Relaxed crystal structures

Y3C (Immm), relaxed in vdW-DF3-opt2:
{"group": "Immm", "cell": {"a": 3.56, "b": 4.99, "c": 11.167}, "sites": [["Y", "2a", 0, 0, 0], ["Y", "4i", 0, 0, 0.3484], ["C", "2d", 0.5, 0, 0.5]]}

YAlC (Cmcm), relaxed in vdW-DF3-opt2:
{"group": "Cmcm", "cell": {"a": 3.398, "b": 11.342, "c": 5.025}, "sites": [["Y", "4c", 0, 0.1721, 0.25], ["Al", "4c", 0, 0.4301, 0.25], ["C", "4c", 0, 0.8271, 0.25]]}

YAlC (Cmcm), relaxed in vdW-DF3-opt2:
{"group": "Cmcm", "cell": {"a": 3.582, "b": 16.015, "c": 3.691}, "sites": [["Y", "4c", 0, 0.324, 0.25], ["Al", "4c", 0, 0.055, 0.25], ["C", "4c", 0, 0.1745, 0.25]]}

Th2C (R-3m), relaxed in vdW-DF3-opt2:
{"group": "R-3m", "cell": {"a": 3.647, "c": 18.767}, "sites": [["Th", "6c", 0, 0, 0.2555], ["C", "3a", 0, 0, 0]]}

Th2C (R-3m), relaxed in r2SCAN+rVV10:
{"group": "R-3m", "cell": {"a": 3.674, "c": 19.059}, "sites": [["Th", "6c", 0, 0, 0.2566], ["C", "3a", 0, 0, 0]]}

Tb3ThC2 (R-3m), relaxed in vdW-DF3-opt2:
{"group": "R-3m", "cell": {"a": 7.166, "c": 18.508}, "sites": [["Tb", "18h", 0.1653, 0.8347, 0.0745], ["Th", "6c", 0, 0, 0.258], ["C", "3a", 0, 0, 0], ["C", "9e", 0.5, 0, 0]]}

Y2C (R-3m), relaxed in vdW-DF3-opt2:
{"group": "R-3m", "cell": {"a": 3.579, "c": 18.183}, "sites": [["Y", "6c", 0, 0, 0.2593], ["C", "3a", 0, 0, 0]]}

Y3C2 (P-3m1), relaxed in vdW-DF3-opt2:
{"group": "P-3m1", "cell": {"a": 3.607, "c": 9.085}, "sites": [["Y", "1a", 0, 0, 0], ["Y", "2d", "1/3", "2/3", 0.3011], ["C", "2d", "1/3", "2/3", 0.8257]]}

Y2ThC2 (P-3m1), relaxed in vdW-DF3-opt2:
{"group": "P-3m1", "cell": {"a": 3.664, "c": 9.233}, "sites": [["Th", "1a", 0, 0, 0], ["Y", "2d", "1/3", "2/3", 0.3126], ["C", "2d", "1/3", "2/3", 0.8223]]}

Nd2BC (C2/m), relaxed in vdW-DF3-opt2:
{"group": "C2/m", "cell": {"a": 13.02, "b": 3.632, "c": 9.457, "beta": 130.85}, "sites": [["Nd", "4i", 0.0619, 0, 0.3595], ["Nd", "4i", 0.295, 0, 0.8813], ["B", "4i", 0.424, 0, 0.3922], ["C", "4i", 0.3736, 0, 0.1978]]}

Y2BC (C2/m), relaxed in vdW-DF3-opt2:
{"group": "C2/m", "cell": {"a": 12.002, "b": 3.503, "c": 9.092, "beta": 129.51}, "sites": [["Y", "4i", 0.0645, 0, 0.3586], ["Y", "4i", 0.3009, 0, 0.8875], ["B", "4i", 0.4178, 0, 0.3908], ["C", "4i", 0.3739, 0, 0.1955]]}
